Relaxed structures: AuBa on amorphous ZrO2

The learned potential PET-MAD made the oxide and the electrode by melting and quenching. DFT then relaxed the atoms toward forces of 0.1 eV/Å.

A periodic stack of oxide and electrode (Au15Ba15O84Zr42), relaxed in r2SCAN:
156
Lattice="10.5 0 0 0 10.5 0 0 0 25.0927" pbc="T T T"
Zr 2.567 9.484 0.123
Zr 2.417 2.48 0.151
Zr 9.173 9.301 0.186
Zr 0.338 5.702 0.339
O 7.545 8.126 0.569
Zr 9.138 2.358 0.823
Zr 5.848 1.195 0.938
O 4.115 8.262 0.86
O 4.373 2.941 1.09
O 10.021 7.567 1.111
O 2.215 0.666 1.227
O 9.807 0.4 1.414
O 7.106 2.875 1.368
O 3.996 5.68 1.374
O 9.967 4.117 1.475
Zr 5.833 4.584 1.558
O 1.771 8.754 1.977
O 1.891 3.001 2.155
O 1.29 5.914 2.216
O 6.641 10.18 2.179
Zr 3.135 7.214 2.446
O 7.021 5.947 2.512
Zr 6.622 8.134 2.558
O 4.765 1.092 2.691
Zr 0.858 0.586 2.81
Zr 0.116 7.612 3.06
Zr 3.664 2.737 3.221
O 10.124 2.206 3.44
Zr 0.547 4.114 3.419
O 5.146 4.131 3.533
O 4.753 7.726 3.52
O 8.615 7.999 3.588
O 0.102 9.609 3.929
O 9.975 5.801 4.028
Zr 6.097 0.379 4.08
O 2.386 1.126 4.137
O 1.948 7.413 4.207
Zr 7.896 5.983 4.283
O 7.997 0.704 4.469
O 7.803 3.902 4.536
O 2.392 4.066 4.481
O 4.748 2.091 5.075
Zr 8.889 2.351 5.389
Zr 5.732 8.026 5.431
Zr 9.04 9.415 5.4
Zr 5.838 3.822 5.6
O 0.105 3.502 5.705
O 5.032 10.052 5.701
O 6.457 5.912 5.842
Zr 3.279 0.656 5.856
Zr 1.964 7.724 6.13
O 3.936 7.514 6.432
O 10.314 8.129 6.358
O 7.426 8.714 6.443
Zr 2.047 3.989 6.463
O 2.135 9.716 6.548
O 9.375 0.6 6.568
O 7.141 2.595 6.615
O 4.246 4.215 6.929
O 1.584 5.872 6.971
O 2.541 2.03 7.139
Ba 7.038 0.377 8.069
Ba 9.829 6.33 8.238
Ba 0.676 0.336 8.406
Ba 4.886 6.375 8.381
Ba 3.978 2.712 9.265
Au 0.699 3.45 9.511
Au 3.604 9.66 9.946
Au 2.509 5.604 10.324
Au 1.248 8.152 10.443
Au 9.085 1.791 10.587
Au 7.421 6.175 11.024
Au 5.678 0.147 11.457
Ba 8.682 9.361 12.108
Ba 10.487 5.105 12.261
Au 3.448 4.059 12.441
Ba 4.545 7.345 12.485
Ba 2.295 0.765 12.565
Ba 6.704 2.98 12.752
Au 9.748 1.863 13.387
Au 7.678 6.12 13.88
Au 1.394 3.288 14.531
Au 2.405 8.754 14.679
Au 4.093 3.034 14.938
Au 8.014 0.421 15.04
Au 9.596 4.567 15.716
Ba 4.947 0.225 16.116
Ba 2.183 5.819 16.275
Ba 6.521 4.509 16.631
Ba 8.511 7.947 16.594
Ba 0.036 1.513 16.852
O 0.067 6.949 17.855
O 4.051 4.958 18.214
O 7.785 6.23 18.445
O 1.092 10.081 18.405
Zr 9.68 5.103 18.529
O 6.198 2.113 18.636
O 4.528 10.363 18.628
O 2.772 2.038 18.762
O 9.961 2.856 19.173
Zr 4.485 3.193 19.184
O 1.265 5.007 19.213
Zr 0.469 8.364 19.207
O 9.033 8.85 19.309
O 2.583 8.015 19.44
Zr 2.709 0.111 19.479
Zr 7.931 2.774 19.717
Zr 3.083 6.039 19.71
Zr 5.879 0.257 20.133
Zr 1.351 3.09 20.135
O 6.205 4.246 20.099
O 7.841 0.667 20.193
Zr 7.073 6.207 20.316
O 8.839 4.85 20.44
O 4.979 6.558 20.446
O 6.367 8.767 20.552
O 3.41 4.136 20.761
O 1.663 1.138 20.989
O 4.9 2.02 20.992
Zr 8.573 9.207 21.25
O 3.928 10.072 21.178
O 0.236 8.603 21.288
O 8.21 7.21 21.646
O 7.715 2.929 21.744
O 2.587 6.592 21.675
Zr 4.526 8.149 21.655
O 0.32 3.202 22.101
Zr 5.475 3.906 22.174
O 6.179 0.124 22.343
O 9.349 0.466 22.362
O 6.99 5.252 22.486
Zr 9.058 4.482 22.614
Zr 2.185 4.588 22.608
Zr 0.634 1.244 22.823
Zr 4.224 0.981 22.861
O 0.413 5.812 22.856
Zr 1.232 7.713 22.884
Zr 7.591 1.375 23.069
O 3.103 2.742 23.16
O 4.2 5.133 23.191
O 5.579 7.639 23.228
O 3.18 8.473 23.288
O 8.53 8.8 23.433
O 5.767 2.426 23.573
O 2.354 0.484 23.656
Zr 7.446 7.022 23.868
O 8.685 3.022 24.029
O 8.953 5.707 24.315
O 0.599 9.213 24.251
Zr 4.196 6.649 24.601
O 0.42 1.97 24.707
O 1.683 4.299 24.703
O 4.537 0.308 24.79
O 1.988 6.906 24.774
O 7.75 0.703 24.991
O 6.087 5.832 25.054

A periodic stack of oxide and electrode (Au15Ba15O84Zr42), relaxed in r2SCAN:
156
Lattice="10.5 0 0 0 10.5 0 0 0 26.1583" pbc="T T T"
O 8.535 7.331 0.049
O 5.767 7.088 0.055
Zr 7.084 1.185 0.205
Zr 2.212 3.408 0.161
O 5.761 10.106 0.284
O 3.217 1.533 0.418
Zr 7.171 5.588 0.459
O 8.208 9.909 0.461
Zr 9.577 3.263 0.675
O 0.626 4.796 1.064
O 0.745 2.237 1.192
O 3.138 6.729 1.295
O 0.36 7.329 1.457
O 3.547 3.782 1.73
Zr 2.233 8.668 1.653
Zr 9.229 8.669 1.665
O 0.549 9.854 1.732
O 8.711 1.746 1.866
O 8.622 4.714 1.917
O 6.079 1.793 1.968
O 6.007 5.193 2.175
Zr 4.036 1.748 2.32
O 3.595 10.202 2.388
Zr 4.024 5.585 2.736
Zr 0.238 1.032 2.825
Zr 0.075 5.8 2.913
O 8.21 7.305 2.864
O 8.918 9.899 3.338
O 2.117 1.882 3.361
O 6.224 9.919 3.387
Zr 7.478 1.177 3.56
O 5.037 7.204 3.646
O 2.579 8.205 3.575
Zr 7.394 5.126 3.721
O 1.814 5.258 3.68
Zr 4.425 9.176 4.05
O 9.452 1.705 4.332
O 4.503 1.792 4.399
O 0.132 7.36 4.382
Zr 7.445 8.584 4.449
O 9.448 4.934 4.456
O 7.253 3.101 4.559
O 0.89 0.081 4.687
O 4.038 4.818 4.689
O 7.394 6.516 5.234
Zr 2.564 1.461 5.253
O 7.615 0.161 5.397
Zr 1.714 8.209 5.494
O 0.916 3.201 5.628
O 3.276 10.014 5.554
Zr 5.407 3.32 5.744
Zr 2.218 4.829 5.677
Zr 5.249 6.413 5.706
O 5.724 8.532 5.692
Zr 9.425 3.164 5.838
Zr 9.699 10.387 5.839
Zr 9.45 6.511 6.018
O 3.208 6.932 6.008
O 8.742 8.509 6.036
O 3.287 3.057 6.436
O 0.883 6.159 6.593
O 0.611 9.14 6.891
O 8.838 4.675 7.007
O 9.484 1.486 7.065
O 5.441 5.005 7.118
O 5.946 2.215 7.254
Ba 6.213 10.24 7.578
Ba 7.469 5.768 8.978
Ba 4.382 3.17 9.094
Ba 0.613 7.679 9.216
Ba 9.079 1.916 9.629
Au 8.134 8.978 10.383
Au 1.494 2.45 10.622
Au 6.289 0.648 10.81
Au 10.262 4.775 10.789
Au 5.742 5.048 11.608
Au 3.772 1.306 11.8
Ba 4.65 8.511 12.248
Au 1.419 7.575 12.594
Ba 0.67 0.252 12.838
Ba 2.597 4.432 12.881
Ba 8.69 6.567 12.986
Au 7.707 9.717 13.095
Au 9.926 3.431 13.493
Ba 6.779 2.323 13.563
Au 5.504 5.931 14.244
Au 3.912 0.451 14.532
Au 2.841 6.91 14.944
Au 2.074 2.324 15.419
Au 9.703 1.705 15.761
Ba 5.705 8.738 16.271
Ba 1.449 9.586 16.546
Ba 0.43 4.68 16.764
Ba 4.727 4.066 16.881
Au 3.075 6.849 17.633
Ba 8.512 1.387 18.943
O 5.394 9.082 18.868
O 1.508 9.058 19.05
O 3.755 3.787 19.334
O 0.961 4.686 19.343
O 8.692 9.102 19.282
O 6.128 2.391 19.797
O 8.63 3.752 19.935
Zr 2.792 5.381 19.932
Zr 3.534 8.799 19.871
Zr 6.851 8.844 20.19
Zr 10.461 8.86 20.268
O 3.398 0.419 20.353
Zr 4.258 2.23 20.53
O 3.92 6.947 20.737
Zr 10.093 4.741 20.773
O 10.032 6.817 20.795
O 10.404 0.316 20.907
O 7.031 7.077 21.104
Zr 7.021 3.462 21.418
O 7.382 10.406 21.365
O 1.825 8.933 21.62
O 5.197 9.006 21.567
O 2.577 2.565 21.858
O 5.42 4.736 21.894
O 1.877 5.562 21.942
Zr 1.941 0.542 22.116
O 5.428 2.094 22.274
O 0.088 3.517 22.321
O 8.375 4.936 22.257
O 8.367 2.128 22.397
Zr 5.203 6.775 22.438
O 9.716 8.708 22.449
Zr 8.597 6.969 22.526
Zr 9.195 0.283 22.712
Zr 5.844 0.045 22.834
Zr 1.403 7.442 22.982
Zr 1.84 3.957 23.271
O 3.501 0.295 23.371
O 3.364 7.442 23.417
O 0.496 0.718 23.46
O 10.26 6.137 23.597
O 7.036 7.293 23.698
Zr 9.045 3.592 23.766
O 7.613 10.192 23.988
Zr 5.39 3.585 24.06
O 4.872 5.637 24.198
O 5.254 9.138 24.227
O 3.304 3.208 24.507
O 5.664 1.514 24.799
O 0.553 3.461 24.886
O 1.091 7.851 24.919
O 2.183 5.451 25.15
Zr 4.069 0.112 25.338
O 8.601 2.214 25.334
Zr 3.748 6.921 25.389
Zr 6.918 8.664 25.386
O 8.916 4.874 25.492
Zr 0.155 6.229 25.678
O 6.397 3.976 25.757
O 3.23 8.911 26.062

A periodic stack of oxide and electrode (Au15Ba15O84Zr42), relaxed in r2SCAN:
156
Lattice="10.5 0 0 0 10.5 0 0 0 25.2012" pbc="T T T"
O 2.69 2.297 0.034
O 5.283 2.615 0.008
Zr 7.175 9.597 0.207
Zr 7.474 2.422 0.29
Zr 3.744 4.142 0.287
O 9.358 3.407 0.386
O 1.345 8.3 0.411
O 8.449 0.701 0.882
O 0.551 1.197 0.899
O 9.137 8.804 0.888
O 7.384 6.196 1.202
O 2.952 0.013 1.255
O 5.78 0.432 1.335
O 10.239 6.07 1.481
O 3.385 5.691 1.6
Zr 5.318 6.769 1.653
O 1.221 3.639 1.856
O 4.164 8.384 1.863
O 7.181 3.162 2.14
O 6.748 8.539 2.058
Zr 2.238 1.773 2.211
O 3.836 3.308 2.311
Zr 9.626 4.035 2.348
Zr 1.983 8.818 2.269
Zr 9.807 0.182 2.426
Zr 8.724 7.349 2.355
Zr 5.165 9.765 3.112
O 1.355 0.171 3.238
Zr 5.582 2.502 3.23
Zr 2.277 4.93 3.197
O 10.461 8.622 3.168
O 9.837 2.247 3.35
O 8.524 5.359 3.386
O 2.055 6.96 3.431
O 3.981 0.975 3.479
O 5.503 6.322 3.579
O 6.499 0.851 3.885
O 0.322 4.616 4.146
O 3.378 9.058 4.219
O 2.141 2.534 4.338
O 8.912 10.357 4.297
O 8.431 7.567 4.514
O 5.482 3.406 4.959
O 6.048 9.108 4.951
Zr 2.487 0.303 5.077
O 2.962 5.137 5.086
Zr 9.296 5.715 5.198
Zr 6.125 7.09 5.23
Zr 0.213 2.695 5.271
Zr 2.588 7.335 5.345
Zr 10.118 8.967 5.313
Zr 7.394 0.064 5.558
O 0.302 6.974 5.743
O 0.518 0.76 5.768
Zr 3.386 3.309 6.118
O 9.08 3.778 6.127
O 7.314 5.724 6.144
O 1.688 9.069 6.109
O 4.401 7.11 6.256
O 3.497 1.271 6.493
Zr 6.863 3.723 6.628
O 7.101 1.699 6.722
O 8.66 9.292 6.665
O 1.477 3.395 6.793
O 4.846 3.798 7.42
Ba 1.824 10.136 8.773
Ba 5.571 1.556 9.011
Ba 10.414 3.768 8.968
Ba 4.19 5.856 8.961
Ba 8.39 8.05 8.97
Au 7.248 4.552 9.471
Au 0.962 7.011 9.938
Au 5.11 8.921 9.977
Au 9.347 0.559 10.202
Au 2.703 2.673 10.517
Au 6.394 6.608 11.295
Au 8 2.72 11.53
Au 3.91 0.492 11.701
Au 1.806 4.987 11.721
Ba 3.038 8.019 12.527
Ba 7.096 9.96 12.528
Ba 0.462 1.559 13.02
Ba 4.96 3.736 12.966
Ba 9.146 5.831 13.089
Au 6.031 7.017 14.037
Au 7.874 2.593 14.316
Au 9.691 9.276 14.474
Au 1.453 4.16 14.773
Au 3.492 6.025 14.966
Ba 6.819 0.151 16.443
Ba 1.433 8.069 16.508
Au 10.101 0.512 16.785
Ba 9.395 3.641 17.134
Ba 2.665 1.922 17.222
Ba 5.798 6.169 17.301
O 4.306 4.05 18.426
O 1.532 6.378 18.409
O 6.448 9.134 18.439
O 4.964 1.022 18.508
O 2.222 9.877 18.52
O 9.727 8.343 18.76
O 1.511 3.542 18.919
O 7.08 3.853 18.875
Zr 4.331 9.501 19.087
O 4.242 7.447 19.213
Zr 2.808 5.09 19.279
Zr 0.421 10.105 19.412
Zr 5.455 2.722 19.55
O 9.583 4.872 19.581
O 6.878 6.635 19.666
Zr 0.121 6.763 19.82
Zr 7.851 8.637 19.762
O 0.897 1.272 20.52
Zr 7.716 4.942 20.543
Zr 0.278 3.334 20.562
O 1.135 8.381 20.677
O 9.039 10.161 20.743
O 3.751 2.631 20.825
O 1.236 5.236 20.915
O 9.003 7.087 21.026
O 3.422 10.206 20.968
O 3.779 5.611 21.062
Zr 5.267 7.081 21.058
O 6.133 3.854 21.225
O 6.355 1.22 21.298
O 8.928 2.896 21.332
O 6.947 8.751 21.674
Zr 2.57 1.372 21.83
Zr 5.304 10.011 22.121
Zr 8.515 1.031 22.221
O 6.898 6.122 22.313
O 4.172 8.167 22.378
Zr 2.129 8.58 22.415
O 1.38 3.089 22.457
Zr 2.508 4.917 22.56
Zr 5.681 2.768 22.861
Zr 8.582 7.905 22.868
O 4.264 1.208 23.072
O 2.105 6.73 23.293
O 1.892 10.351 23.344
O 4.077 4.021 23.38
O 0.128 8.275 23.372
O 10.044 1.427 23.582
O 7.037 1.279 23.735
O 8.617 9.824 23.661
O 7.204 3.786 23.902
O 9.237 6.17 23.944
O 7.135 7.826 24.342
O 5.36 9.71 24.259
Zr 7.163 5.745 24.397
O 1.613 4.688 24.589
Zr 0.643 2.733 24.729
Zr 0.536 6.596 24.818
Zr 0.023 9.982 24.766
Zr 4.285 0.703 25.134
O 5.247 5.572 25.147

A periodic stack of oxide and electrode (Au15Ba15O84Zr42), relaxed in r2SCAN:
156
Lattice="10.5 0 0 0 10.5 0 0 0 25.5341" pbc="T T T"
O 7.794 0.075 0.091
Zr 6.976 8.745 0.091
O 8.37 3.151 0.203
O 2.372 5.493 0.158
Zr 6.681 1.905 0.394
O 5.841 3.878 0.427
Zr 7.586 5.176 0.359
Zr 4.374 5.477 0.626
O 10.319 1.358 0.933
O 0.317 3.83 0.983
O 8.365 7.319 1.219
O 4.05 7.522 1.167
O 10.161 9.212 1.346
O 2.489 10.048 1.435
O 5.245 1.489 1.855
O 0.428 6.745 1.853
Zr 1.471 5.019 1.959
O 6.154 9.118 1.986
O 7.685 1.694 2.24
Zr 9.364 2.875 2.202
O 3.424 4.327 2.226
O 5.789 5.947 2.22
Zr 0.87 0.148 2.343
O 8.172 4.601 2.28
Zr 5.07 7.686 3.029
Zr 9.5 7.951 3.034
O 2.108 1.725 3.168
Zr 4.01 2.435 3.19
Zr 6.574 0.267 3.268
O 10.07 1.525 3.622
O 0.168 4.146 3.562
O 3.173 7.613 3.637
O 8.399 9.605 3.559
Zr 6.847 5.04 3.758
O 0.509 9.38 3.998
O 8.073 6.783 4.149
O 5.401 3.686 4.186
O 4.796 0.849 4.31
O 0.176 6.886 4.634
O 5.89 9.018 4.551
Zr 1.003 2.66 4.817
O 5.547 6.338 4.858
O 7.512 1.165 4.986
O 2.927 3.386 4.989
O 8.013 4.034 5.126
Zr 1.951 7.915 5.069
Zr 9.305 0.168 5.184
Zr 9.613 5.321 5.449
Zr 4.127 4.912 5.602
Zr 7.219 7.788 5.949
Zr 4.764 10.101 6.002
O 0.389 1.18 6.051
O 2.824 6.396 6.155
O 2.919 9.316 6.171
O 0.336 4.021 6.262
Zr 6.802 2.615 6.372
O 8.507 9.22 6.361
O 8.496 6.39 6.775
O 5.27 4.063 6.913
O 5.587 1.1 7.031
O 5.728 8.627 7.101
Ba 0.537 2.28 8.416
Ba 3.468 7.739 8.545
Au 7.962 2.798 8.839
Ba 6.826 10.194 9.037
Ba 9.189 5.98 9.228
Ba 4.931 3.63 9.455
Au 3.505 0.451 9.755
Au 1.991 5.028 9.901
Au 6.314 6.996 10.184
Au 2.249 2.438 11.32
Au 8.327 3.72 11.38
Au 4.081 6.33 11.68
Ba 9.704 1.115 12.741
Ba 3.44 9.701 12.783
Ba 1.078 5.445 12.925
Ba 5.501 3.355 13.198
Ba 7.351 7.502 13.176
Au 6.605 0.341 14.085
Au 2.312 2.429 14.119
Au 8.396 4.454 14.07
Au 0.073 8.477 14.133
Au 1.291 0.195 15.343
Au 3.161 4.757 15.442
Au 5.522 8.702 15.588
Au 7.365 2.603 16.054
Ba 0.03 3.506 16.359
Ba 2.284 7.726 16.632
Ba 4.375 1.285 16.832
Ba 6.104 5.592 16.836
Ba 8.673 10.167 16.795
O 4.63 9.956 18.626
O 7.079 0.576 18.836
O 0.371 6.834 18.788
O 0.57 3.486 18.878
O 2.486 1.357 19.031
O 7.172 4.664 19.036
O 10.366 10.15 19.004
O 5.006 2.745 19.137
O 5.749 7.25 19.159
O 2.537 8.271 19.307
Zr 7.057 2.582 19.354
Zr 0.305 1.58 19.674
O 2.895 5.098 19.653
Zr 6.284 9.454 19.698
Zr 0.657 5.177 19.883
Zr 0.423 8.512 19.937
Zr 3.263 10.213 20.033
Zr 3.312 3.049 20.102
Zr 3.907 6.918 20.201
O 7.991 8.255 20.226
Zr 7.255 6.196 20.285
O 8.97 1.988 20.42
O 9.218 5.427 20.64
O 4.66 8.925 21.089
O 1.503 2.225 21.213
O 1.586 9.721 21.213
O 4.003 1.065 21.437
O 6.665 2.907 21.434
O 5.442 5.933 21.374
O 6.873 10.372 21.595
O 2.627 6.9 21.757
O 10.246 8.002 21.807
O 0.928 4.996 21.858
O 3.655 3.668 22.021
Zr 8.244 8.835 22.287
Zr 8.307 1.803 22.407
O 7.813 6.715 22.362
Zr 9.625 5.53 22.692
O 9.255 0.015 22.805
Zr 1.771 8.445 22.878
Zr 2.459 1.788 23.001
O 9.399 3.471 23.006
Zr 5.168 10.49 23.018
Zr 5.459 3.38 23.056
Zr 5.9 6.541 23.295
Zr 2.409 5.385 23.428
O 6.401 8.61 23.418
O 3.124 10.047 23.455
O 6.666 1.652 23.734
O 6.892 4.762 23.679
O 0.722 6.596 23.772
O 4.286 1.898 23.946
O 1.736 3.524 23.945
O 4.412 5.122 24.008
O 0.903 1.116 24.082
O 3.307 7.503 24.058
O 8.822 8.482 24.416
Zr 10.378 2.83 24.724
O 1.039 8.932 24.747
O 9.24 5.634 24.822
Zr 9.826 10.438 24.906
O 5.163 9.893 25.106
O 6.195 6.697 25.318
Zr 10.239 7.392 25.53
Zr 3.346 9.054 25.477

A periodic stack of oxide and electrode (Au15Ba15O84Zr42), relaxed in r2SCAN:
156
Lattice="10.5 0 0 0 10.5 0 0 0 25.2151" pbc="T T T"
Zr 2.283 2.674 0.053
Zr 2.495 8.114 0.069
Zr 10.024 0.197 0.167
O 0.823 9.21 0.201
Zr 7.794 3.381 0.298
Zr 10.148 5.691 0.325
O 3.596 4.22 0.678
O 6.367 10.266 0.674
O 3.774 1.348 0.783
O 1.452 6.555 0.8
O 0.939 4.12 1.018
O 4.005 6.745 1.124
O 1.044 1.341 1.228
O 8.963 1.768 1.268
O 6.263 4.761 1.284
O 6.359 2.222 1.391
O 3.412 9.293 1.472
O 6.515 7.569 1.569
O 8.901 4.464 1.734
O 8.867 9.672 1.713
O 9.63 6.846 1.992
Zr 2.519 5.225 2.106
Zr 7.349 0.567 2.205
Zr 2.702 0.62 2.379
Zr 0.114 2.857 2.528
Zr 7.673 6.074 2.462
Zr 4.768 8.151 2.579
Zr 5.619 3.479 2.882
Zr 9.837 8.492 3.171
O 4.077 1.917 3.397
O 6.161 9.797 3.377
O 3.095 7.051 3.529
O 1.008 9.687 3.455
O 3.98 4.526 3.605
O 1.056 4.403 3.7
O 1.466 1.687 3.751
O 6.764 4.804 3.821
O 6.613 1.867 3.932
O 8.197 7.419 3.904
O 9.397 2.034 4.138
O 3.611 9.84 4.086
O 5.574 7.473 4.389
O 8.958 9.761 4.633
O 0.498 7.327 4.715
Zr 5.014 0.679 4.781
Zr 2.683 3.016 4.87
Zr 2.205 8.526 4.93
Zr 7.177 8.674 5.106
Zr 0.298 0.708 5.207
Zr 4.281 6.023 5.199
Zr 0.552 5.486 5.502
Zr 7.945 1.78 5.629
O 9.205 4.972 5.683
O 2.611 4.849 5.8
O 6.614 0.129 5.974
O 4.135 2.027 5.988
O 1.229 2.342 6.134
O 3.405 7.542 6.22
O 1.237 9.73 6.224
O 9.41 0.979 6.735
O 5.496 5.439 6.675
O 7.641 7.513 6.651
O 7.319 3.227 6.754
Zr 7.57 5.395 6.788
Ba 9.779 8.712 7.807
Au 1.06 5.849 8.29
Ba 5.187 2.885 8.351
Ba 10.444 2.698 8.453
Ba 4.137 7.076 8.763
Au 7.588 5.086 9.516
Au 2.672 4.455 10.299
Au 5.983 0.284 10.55
Au 8.759 10.146 10.528
Ba 10.183 5.672 11.234
Au 5.573 4.638 11.312
Au 3.914 9.076 11.546
Au 0.849 2.717 11.834
Ba 6.887 7.974 12.343
Ba 8.041 2.196 12.507
Ba 3.903 1.924 12.608
Ba 0.787 9.906 12.601
Ba 3.304 6.089 13.096
Au 9.667 7.252 13.986
Au 5.874 4.217 14.277
Au 1.454 3.843 14.528
Au 9.205 4.464 14.561
Au 4.692 8.662 14.616
Au 8.807 9.836 14.754
Au 2.929 0.083 15.641
Ba 7.143 6.553 16.222
Ba 6.221 0.435 16.515
Ba 0.05 1.589 16.632
Ba 1.182 7.664 16.561
Ba 3.739 3.552 16.895
O 2.065 1.542 18.338
O 10.257 6.938 18.538
O 2.997 7.98 18.478
O 4.685 5.316 18.739
O 6.862 7.149 18.75
O 1.801 4.887 18.812
O 0.786 9.528 18.781
Zr 2.741 10.054 18.819
O 7.153 1.448 18.872
O 5.03 10.149 18.879
O 10.212 2.995 19.073
O 8.186 4.622 19.076
Zr 10.079 5.262 19.558
Zr 3.139 6.336 19.603
Zr 1.719 2.953 19.693
Zr 6.268 8.778 19.744
Zr 6.424 5.42 19.767
Zr 8.33 2.604 20.029
Zr 10.288 8.362 20.107
O 8.403 9.204 20.128
O 3.748 2.475 20.17
Zr 5.595 1.334 20.302
O 6.277 3.401 20.401
O 4.824 7.593 20.749
O 2.869 10.184 20.831
O 1.551 7.085 20.878
O 9.324 6.571 20.972
O 0.56 4.391 21.212
O 3.187 4.946 21.291
O 6.283 10.082 21.296
O 9.431 1.453 21.457
O 1.56 2.039 21.551
O 6.637 5.655 21.724
O 0.028 9.523 21.847
O 8.563 3.813 21.873
Zr 8.306 10.264 21.962
Zr 3.443 3.006 22.188
O 5.191 1.876 22.322
Zr 1.684 0.079 22.43
Zr 6.589 3.52 22.515
Zr 1.699 5.801 22.47
Zr 10.336 2.98 22.672
Zr 4.519 8.23 22.703
O 7.697 8.2 22.699
Zr 8.325 6.316 22.804
O 4.722 4.102 23.448
O 2.809 9.162 23.437
O 1.812 3.856 23.485
O 10.447 6.102 23.495
O 3.149 1.474 23.645
O 3.211 6.71 23.647
O 5.442 9.739 23.696
O 0.427 1.268 23.829
O 6.979 2.123 24.066
O 7.115 4.828 24.106
O 5.676 7.257 24.08
O 8.526 10.129 24.091
O 9.535 3.742 24.435
Zr 5.211 1.042 24.497
Zr 7.178 8.582 24.814
Zr 5.058 5.48 24.915
O 8.44 6.93 24.889

A periodic stack of oxide and electrode (Au15Ba15O84Zr42), relaxed in r2SCAN:
156
Lattice="10.5 0 0 0 10.5 0 0 0 25.3117" pbc="T T T"
O 10.484 8.436 -0.002
Zr 4.039 0.221 0.304
Zr 7.817 2.263 0.351
Zr 6.706 8.997 0.547
Zr 3.581 3.657 0.573
O 7.524 4.297 0.765
O 5.905 7.049 0.86
O 10.209 5.173 1.01
O 6.853 0.508 1.193
O 9.701 2.657 1.211
O 1.771 2.922 1.243
Zr 9.617 7.072 1.244
O 2.302 0.007 1.256
O 2.62 7.662 1.424
O 4.499 1.957 1.475
O 4.945 9.319 1.659
O 8.272 8.745 1.774
O 0.067 0.039 1.952
O 3.907 5.014 2.017
Zr 4.314 7.287 2.245
O 7.708 2.31 2.549
Zr 8.635 0.208 2.61
Zr 8.8 4.168 2.579
Zr 1.704 9.05 2.608
Zr 1.026 1.974 2.931
O 0.169 7.796 2.883
Zr 5.746 1.608 3.046
O 8.63 6.246 2.963
O 10.467 3.633 3.629
O 6.915 0.082 3.805
O 3.36 8.564 3.762
O 1.644 0.147 4.042
O 5.613 3.392 3.972
O 5.077 6.378 4.021
Zr 3.705 4.429 4.087
O 2.453 2.85 4.173
O 4.39 0.923 4.349
O 2.369 5.836 4.446
O 9.146 9.592 4.364
Zr 9.319 7.491 4.473
O 8.103 4.091 4.567
Zr 3.538 9.993 5.205
Zr 0.127 0.027 5.597
O 7.567 7.89 5.619
O 0.695 8.364 5.612
Zr 9.932 3.87 5.67
O 9.984 6.024 5.717
Zr 7.296 10.121 5.692
Zr 6.596 3.602 5.847
Zr 5.484 7.178 5.752
O 5.361 9.307 5.996
O 0.344 2.052 6.102
O 4.117 3.767 6.109
Zr 1.639 6.573 6.116
O 6.756 1.613 6.257
Zr 2.373 2.65 6.5
O 1.339 4.396 6.519
O 2.359 0.416 6.599
O 3.6 7.189 6.558
O 6.201 5.546 6.699
O 8.974 10.409 6.824
O 8.457 3.758 7.061
Ba 8.484 6.354 7.963
Ba 4.194 5.242 8.544
Ba 8.229 1.645 8.581
Au 1.259 6.835 9.074
Ba 2.381 9.888 9.123
Au 2.612 2.545 9.349
Au 5.266 2.376 10.322
Au 7.301 4.327 10.412
Au 10.08 8.396 10.675
Au 3.856 7.459 10.923
Ba 0.323 4.38 10.954
Au 1.789 1.38 11.746
Ba 7.26 7.245 11.757
Ba 4.621 10.477 12.63
Ba 9.236 0.368 12.909
Ba 4.601 4.386 12.872
Ba 1.502 7.666 13.282
Au 0.51 2.906 13.781
Au 1.652 0.142 14.357
Au 8.755 7.967 14.631
Au 6.001 7.187 14.656
Au 6.077 2.148 14.757
Au 2.088 4.852 14.865
Ba 8.663 4.542 15.372
Au 3.84 9.097 15.422
Au 10.203 1.487 16.066
Ba 2.989 1.988 16.641
Ba 6.81 9.999 16.607
Ba 4.292 5.991 16.99
Ba 0.291 8.774 17.276
O 1.753 6.553 18.172
Zr 10.073 2.272 18.735
O 9.487 6.653 18.744
O 8.011 1.851 18.843
O 1.388 3.366 18.79
O 8.005 9.031 18.825
Zr 0.359 5.226 18.978
O 10.47 0.261 19.053
O 4.934 3.59 19.093
O 3.23 9.047 19.11
O 5.79 0.251 19.217
O 3.057 1.525 19.217
Zr 6.876 3.542 19.419
O 4.417 6.283 19.659
Zr 2.709 7.245 19.826
Zr 7.639 0.144 19.962
Zr 4.025 0.058 20.121
Zr 8.177 7.327 20.089
Zr 3.131 3.293 20.176
O 9.505 3.902 20.192
O 7.049 5.444 20.172
O 1.747 5.339 20.54
O 6.341 7.882 20.923
O 1.217 8.303 20.881
Zr 0.151 10.077 20.901
O 9.263 1.087 21.318
O 6.978 2.859 21.29
O 8.99 8.86 21.259
Zr 5.415 6.043 21.446
O 2.003 0.152 21.52
O 4.205 1.85 21.572
O 6.848 0.097 21.835
O 1.892 3.142 21.857
O 4.201 4.427 21.903
O 8.942 6.389 21.898
O 4.152 9.397 21.893
O 3.293 6.928 22.015
Zr 8.804 4.28 22.112
Zr 1.974 5.286 22.616
Zr 2.296 8.669 22.637
Zr 5.975 8.934 22.664
Zr 2.462 1.559 22.918
Zr 5.506 2.963 22.874
O 6.885 4.736 22.883
Zr 8.402 0.71 23.125
O 0.05 4.68 23.143
O 10.464 9.79 23.114
O 5.731 6.987 23.331
O 1.039 7.126 23.254
Zr 9.53 7.839 23.309
O 8.946 2.889 23.797
O 7.777 9.158 23.84
O 6.725 1.712 23.966
O 2.504 10.093 24.131
O 0.931 1.768 24.235
O 3.931 1.947 24.265
O 5.249 9.638 24.435
O 2.278 4.416 24.463
O 5.143 4.209 24.639
Zr 6.598 5.661 24.788
O 8.421 6.77 24.773
Zr 0.304 3.644 25.01
O 9.053 0.588 25.096
Zr 0.53 10.428 25.191
